Relaxed surfaces of CsTa6Si6N15 (P-62m)

Miller indices refer to the conventional cell with roughly a = 5.1 Å, c = 15.1 Å. A slab's termination, or an adsorbate's site, needn't be the most stable one. Unless it was free, the lattice is the bulk crystal's, which may come from another functional.

A (0001) slab (2 Cs, 30 N, 12 Si and 12 Ta atoms), relaxed in RPBE:
56
Lattice="5.1545 0 0 0 8.9278 0 0 0 32.3228" pbc="T T F"
Cs 5.145 0 8.437
N 3.44 0 11.148
N 0.853 1.477 11.143
N 0.862 4.464 11.147
N 0.853 7.451 11.143
N 3.439 2.969 11.15
N 3.439 5.959 11.15
Si 1.72 0 11.739
Si 4.29 1.5 11.738
Si 1.721 2.983 11.702
Si 4.3 4.464 11.699
Si 1.721 5.945 11.702
Si 4.29 7.428 11.738
N 1.72 0 13.45
N 1.717 2.969 13.43
N 4.295 4.464 13.429
N 1.717 5.959 13.43
N 4.297 1.482 13.45
N 4.297 7.446 13.45
Ta 0.002 0 14.728
Ta 2.578 1.49 14.72
Ta 0.002 2.978 14.711
Ta 2.578 4.464 14.702
Ta 0.002 5.95 14.711
Ta 2.578 7.438 14.72
N 1.719 0 16.169
N 4.296 1.488 16.166
N 1.719 2.976 16.157
N 4.296 4.464 16.154
N 1.719 5.952 16.157
N 4.296 7.44 16.166
Ta 0.001 0 17.621
Ta 2.579 1.486 17.612
Ta 0.001 2.974 17.603
Ta 2.579 4.464 17.595
Ta 0.001 5.954 17.603
Ta 2.579 7.442 17.612
N 1.718 0 18.894
N 4.294 1.495 18.893
N 1.719 2.982 18.872
N 4.297 4.464 18.873
N 1.719 5.946 18.872
N 4.294 7.432 18.893
Si 1.722 0 20.624
Si 4.298 1.481 20.621
Si 1.713 2.964 20.585
Si 4.297 4.464 20.584
Si 1.713 5.964 20.585
Si 4.298 7.447 20.621
N 3.439 0 21.176
N 0.862 1.495 21.172
N 3.431 2.987 21.179
N 0.862 4.464 21.175
N 3.431 5.941 21.179
N 0.862 7.433 21.172
Cs 2.568 4.464 23.886

A (0001) slab with O added as an adsorbate (4 Cs, 60 N, 1 O, 24 Si and 24 Ta atoms), relaxed in RPBE with the first 62 atoms held:
113
Lattice="5.1545 8.9278 0 -5.1545 8.9278 0 0 0 32.3228" pbc="T T F"
Cs -0.009 8.928 7.187
Cs 5.145 8.928 7.187
N 0.853 1.477 9.894
N -1.715 2.969 9.901
N 0.862 4.464 9.897
N -1.715 5.959 9.901
N 3.439 5.959 9.901
N -4.301 7.451 9.894
N 0.853 7.451 9.894
N -1.715 8.928 9.898
N 3.44 8.928 9.898
N 0.853 10.405 9.894
N -1.715 11.897 9.901
N 0.862 13.392 9.897
Si -0.855 4.464 10.449
Si -0.855 13.392 10.449
Si -0.864 1.5 10.488
Si 1.721 2.983 10.452
Si 1.721 5.945 10.452
Si -0.864 7.428 10.488
Si -3.435 8.928 10.489
Si 1.72 8.928 10.489
Si -0.864 10.428 10.488
Si 1.721 11.911 10.452
Si 1.721 14.873 10.452
Si -0.864 16.356 10.488
N -0.859 4.464 12.179
N -3.438 5.959 12.18
N 1.717 5.959 12.18
N -0.858 7.446 12.201
N 4.297 7.446 12.201
N -3.435 8.928 12.2
N 1.72 8.928 12.2
N -0.858 10.41 12.201
N 4.297 10.41 12.201
N -3.438 11.896 12.18
N 1.717 11.896 12.18
N -0.859 13.392 12.179
Ta 0.002 2.978 13.461
Ta -2.576 4.464 13.452
Ta 2.578 4.464 13.452
Ta 0.002 5.95 13.461
Ta -2.577 7.438 13.47
Ta 2.578 7.438 13.47
Ta -5.152 8.928 13.478
Ta 0.002 8.928 13.478
Ta -2.577 10.417 13.47
Ta 2.578 10.417 13.47
Ta 0.002 11.906 13.461
Ta 0.002 14.878 13.461
N -0.858 1.488 14.916
N 1.719 2.976 14.907
N -0.858 4.464 14.904
N -3.435 5.952 14.907
N 1.719 5.952 14.907
N -0.858 7.44 14.916
N 4.296 7.44 14.916
N -3.435 8.928 14.919
N 1.719 8.928 14.919
N -0.858 10.416 14.916
N 1.719 11.904 14.907
N -0.858 13.392 14.904
Ta 0.001 0 16.37
Ta 0.001 2.976 16.36
Ta -2.576 4.464 16.354
Ta 0.001 5.952 16.36
Ta -2.576 7.44 16.365
Ta 2.579 7.44 16.365
Ta 0.001 8.928 16.37
Ta -2.576 10.416 16.365
Ta 2.579 10.416 16.365
Ta 0.001 11.904 16.359
Ta -2.576 13.392 16.355
Ta 0.001 14.879 16.359
N -0.859 1.491 17.633
N 1.719 2.979 17.625
N -0.859 4.464 17.625
N -3.435 5.949 17.623
N 1.719 5.949 17.625
N -0.859 7.436 17.633
N -3.435 8.928 17.633
N 1.72 8.927 17.633
N -0.859 10.419 17.633
N 1.72 11.906 17.623
N -0.858 13.392 17.624
N -0.859 16.364 17.633
Si -0.858 1.486 19.378
Si 1.718 2.974 19.365
Si -0.858 4.464 19.366
Si -3.436 5.955 19.363
Si 1.718 5.954 19.365
Si -0.858 7.442 19.378
Si -3.434 8.928 19.379
Si 1.72 8.928 19.379
Si -0.857 10.414 19.379
Si 1.718 11.901 19.363
Si -0.857 13.392 19.364
Si -0.857 16.369 19.379
N 0.861 1.491 19.898
N -1.72 2.979 19.904
N 0.861 4.464 19.901
N -1.72 5.948 19.904
N -4.293 7.437 19.896
N 0.861 7.437 19.898
N -1.716 8.928 19.899
N 3.438 8.927 19.899
N 0.862 10.419 19.896
N -1.719 11.909 19.903
N 0.862 13.392 19.897
N -1.719 14.875 19.903
Cs -2.399 13.392 23.342
Cs 2.307 13.392 23.337
O -0.046 13.392 24.221

A (0001) slab with O added as an adsorbate (4 Cs, 60 N, 1 O, 24 Si and 24 Ta atoms), relaxed in RPBE with the first 62 atoms held:
113
Lattice="5.1545 8.9278 0 -5.1545 8.9278 0 0 0 32.3228" pbc="T T F"
Cs -0.009 8.928 7.187
Cs 5.145 8.928 7.187
N 0.853 1.477 9.894
N -1.715 2.969 9.901
N 0.862 4.464 9.897
N -1.715 5.959 9.901
N 3.439 5.959 9.901
N -4.301 7.451 9.894
N 0.853 7.451 9.894
N -1.715 8.928 9.898
N 3.44 8.928 9.898
N 0.853 10.405 9.894
N -1.715 11.897 9.901
N 0.862 13.392 9.897
Si -0.855 4.464 10.449
Si -0.855 13.392 10.449
Si -0.864 1.5 10.488
Si 1.721 2.983 10.452
Si 1.721 5.945 10.452
Si -0.864 7.428 10.488
Si -3.435 8.928 10.489
Si 1.72 8.928 10.489
Si -0.864 10.428 10.488
Si 1.721 11.911 10.452
Si 1.721 14.873 10.452
Si -0.864 16.356 10.488
N -0.859 4.464 12.179
N -3.438 5.959 12.18
N 1.717 5.959 12.18
N -0.858 7.446 12.201
N 4.297 7.446 12.201
N -3.435 8.928 12.2
N 1.72 8.928 12.2
N -0.858 10.41 12.201
N 4.297 10.41 12.201
N -3.438 11.896 12.18
N 1.717 11.896 12.18
N -0.859 13.392 12.179
Ta 0.002 2.978 13.461
Ta -2.576 4.464 13.452
Ta 2.578 4.464 13.452
Ta 0.002 5.95 13.461
Ta -2.577 7.438 13.47
Ta 2.578 7.438 13.47
Ta -5.152 8.928 13.478
Ta 0.002 8.928 13.478
Ta -2.577 10.417 13.47
Ta 2.578 10.417 13.47
Ta 0.002 11.906 13.461
Ta 0.002 14.878 13.461
N -0.858 1.488 14.916
N 1.719 2.976 14.907
N -0.858 4.464 14.904
N -3.435 5.952 14.907
N 1.719 5.952 14.907
N -0.858 7.44 14.916
N 4.296 7.44 14.916
N -3.435 8.928 14.919
N 1.719 8.928 14.919
N -0.858 10.416 14.916
N 1.719 11.904 14.907
N -0.858 13.392 14.904
Ta -0.001 0.004 16.367
Ta 0 2.976 16.367
Ta -2.576 4.463 16.362
Ta 2.575 4.463 16.354
Ta 0.002 5.948 16.357
Ta -2.576 7.439 16.355
Ta 2.579 7.44 16.37
Ta 0.003 8.93 16.365
Ta -2.578 10.416 16.37
Ta 2.579 10.417 16.371
Ta 0.003 11.902 16.358
Ta 0.001 14.879 16.351
N -0.857 1.488 17.648
N 1.722 2.981 17.643
N -0.859 4.468 17.642
N -3.443 5.964 17.638
N 1.72 5.952 17.639
N -0.861 7.439 17.619
N -3.443 8.906 17.648
N 1.716 8.927 17.647
N -0.86 10.417 17.643
N 1.715 11.907 17.643
N -0.859 13.394 17.615
N -0.835 16.362 17.647
Si -3.401 5.891 19.34
Si -0.851 7.437 19.323
Si 4.221 7.45 19.348
Si -3.407 8.998 19.35
Si -0.86 13.384 19.319
Si -0.859 1.49 19.377
Si 1.719 2.988 19.37
Si -0.85 4.449 19.369
Si 1.697 5.947 19.361
Si 1.709 8.933 19.373
Si -0.844 10.432 19.364
Si 1.727 11.889 19.37
N 0.866 1.5 19.927
N -1.717 2.975 19.925
N 0.859 4.466 19.93
N 3.43 5.943 19.923
N -1.708 5.955 19.927
N 0.845 7.438 19.928
N -1.706 8.93 19.926
N 3.425 8.928 19.928
N 0.858 10.417 19.932
N -1.71 11.917 19.927
N 0.851 13.385 19.926
N -4.288 7.429 19.983
O -4.235 7.336 21.455
Cs -1.706 7.689 22.739
Cs -0.657 14.254 22.74

A (0001) slab (4 Cs, 60 N, 24 Si and 24 Ta atoms), relaxed in RPBE with the first 62 atoms held:
112
Lattice="5.1545 8.9278 0 -5.1545 8.9278 0 0 0 32.3228" pbc="T T F"
Cs -0.009 8.928 7.187
Cs 5.145 8.928 7.187
N 0.853 1.477 9.894
N -1.715 2.969 9.901
N 0.862 4.464 9.897
N -1.715 5.959 9.901
N 3.439 5.959 9.901
N -4.301 7.451 9.894
N 0.853 7.451 9.894
N -1.715 8.928 9.898
N 3.44 8.928 9.898
N 0.853 10.405 9.894
N -1.715 11.897 9.901
N 0.862 13.392 9.897
Si -0.855 4.464 10.449
Si -0.855 13.392 10.449
Si -0.864 1.5 10.488
Si 1.721 2.983 10.452
Si 1.721 5.945 10.452
Si -0.864 7.428 10.488
Si -3.435 8.928 10.489
Si 1.72 8.928 10.489
Si -0.864 10.428 10.488
Si 1.721 11.911 10.452
Si 1.721 14.873 10.452
Si -0.864 16.356 10.488
N -0.859 4.464 12.179
N -3.438 5.959 12.18
N 1.717 5.959 12.18
N -0.858 7.446 12.201
N 4.297 7.446 12.201
N -3.435 8.928 12.2
N 1.72 8.928 12.2
N -0.858 10.41 12.201
N 4.297 10.41 12.201
N -3.438 11.896 12.18
N 1.717 11.896 12.18
N -0.859 13.392 12.179
Ta 0.002 2.978 13.461
Ta -2.576 4.464 13.452
Ta 2.578 4.464 13.452
Ta 0.002 5.95 13.461
Ta -2.577 7.438 13.47
Ta 2.578 7.438 13.47
Ta -5.152 8.928 13.478
Ta 0.002 8.928 13.478
Ta -2.577 10.417 13.47
Ta 2.578 10.417 13.47
Ta 0.002 11.906 13.461
Ta 0.002 14.878 13.461
N -0.858 1.488 14.916
N 1.719 2.976 14.907
N -0.858 4.464 14.904
N -3.435 5.952 14.907
N 1.719 5.952 14.907
N -0.858 7.44 14.916
N 4.296 7.44 14.916
N -3.435 8.928 14.919
N 1.719 8.928 14.919
N -0.858 10.416 14.916
N 1.719 11.904 14.907
N -0.858 13.392 14.904
Ta -2.576 4.464 16.35
Ta 2.578 4.464 16.349
Ta 0.001 0 16.375
Ta 0 2.974 16.358
Ta 0 5.954 16.358
Ta -2.575 7.442 16.366
Ta 2.579 7.442 16.366
Ta 0.001 8.928 16.375
Ta -2.575 10.414 16.366
Ta 2.579 10.414 16.366
Ta 0 11.902 16.357
Ta 0 14.882 16.357
N -0.86 1.495 17.647
N 1.72 2.981 17.626
N -0.857 4.464 17.628
N 1.72 5.947 17.626
N -0.86 7.433 17.647
N -3.435 8.928 17.647
N 1.719 8.928 17.647
N -0.86 10.423 17.647
N 1.72 11.909 17.626
N -0.857 13.392 17.626
N 1.72 14.874 17.626
N -0.86 16.361 17.647
Si -0.857 4.464 19.34
Si -3.44 5.964 19.339
Si 1.713 5.963 19.34
Si -3.441 11.892 19.34
Si 1.714 11.892 19.339
Si -0.858 13.392 19.337
Si -0.856 1.481 19.376
Si -0.856 7.447 19.376
Si 4.299 7.447 19.375
Si -3.431 8.928 19.378
Si 1.723 8.928 19.378
Si -0.856 10.409 19.375
N 0.863 1.494 19.925
N -1.723 2.987 19.934
N 0.863 4.464 19.929
N -1.723 5.941 19.934
N -4.292 7.433 19.925
N 0.863 7.434 19.925
N -1.715 8.928 19.929
N 3.439 8.928 19.929
N 0.863 10.422 19.925
N -1.723 11.915 19.933
N 0.863 13.392 19.928
N -1.723 14.869 19.933
Cs 2.545 4.464 22.648
Cs 2.564 13.392 22.648
